Relaxed surfaces of Mg2Si (Fm-3m)

Miller indices refer to the conventional cell with roughly a = 6.3 Å. A slab's termination, or an adsorbate's site, needn't be the most stable one. Unless it was free, the lattice is the bulk crystal's, which may come from another functional.

A (221) slab (20 Mg and 10 Si atoms), relaxed in r2SCAN:
30
Lattice="4.4815 0 0 0 13.4444 0 0 0 24.8829" pbc="T T F"
Mg 2.241 1.492 7.283
Si 0 0.034 7.649
Mg 2.241 12.168 8.24
Mg 0 5.177 8.408
Si 2.241 3.77 8.677
Mg 0 2.225 9.267
Mg 2.241 8.855 9.471
Si 0 7.476 9.802
Mg 0 12.755 10.287
Mg 2.241 5.941 10.353
Si 2.241 11.191 10.792
Mg 2.241 3 11.347
Mg 0 9.737 11.394
Si 0 1.507 11.921
Mg 2.241 0.024 12.434
Mg 0 6.698 12.449
Si 2.241 5.215 12.962
Mg 0 3.723 13.535
Mg 2.241 10.429 13.489
Si 0 8.975 14.091
Mg 0 0.781 14.53
Mg 2.241 7.412 14.596
Si 2.241 12.69 15.081
Mg 0 11.312 15.412
Mg 2.241 4.497 15.616
Si 0 2.953 16.206
Mg 2.241 1.545 16.475
Mg 0 7.998 16.643
Si 2.241 6.688 17.234
Mg 0 5.23 17.6

A (110) slab (14 Mg and 7 Si atoms), relaxed in r2SCAN:
21
Lattice="4.4815 0 0 0 6.3377 0 0 0 27.7644" pbc="T T F"
Si 0 0 7.14
Mg 2.241 1.447 7.261
Mg 2.241 4.891 7.261
Mg 0 1.556 9.388
Si 2.241 3.169 9.352
Mg 0 4.782 9.388
Mg 2.241 1.571 11.636
Mg 2.241 4.767 11.636
Si 0 0 11.656
Mg 0 1.575 13.882
Si 2.241 3.169 13.882
Mg 0 4.763 13.882
Si 0 0 16.108
Mg 2.241 1.571 16.129
Mg 2.241 4.767 16.129
Mg 0 1.556 18.376
Si 2.241 3.169 18.412
Mg 0 4.782 18.376
Mg 2.241 1.447 20.503
Mg 2.241 4.891 20.503
Si 0 0 20.625
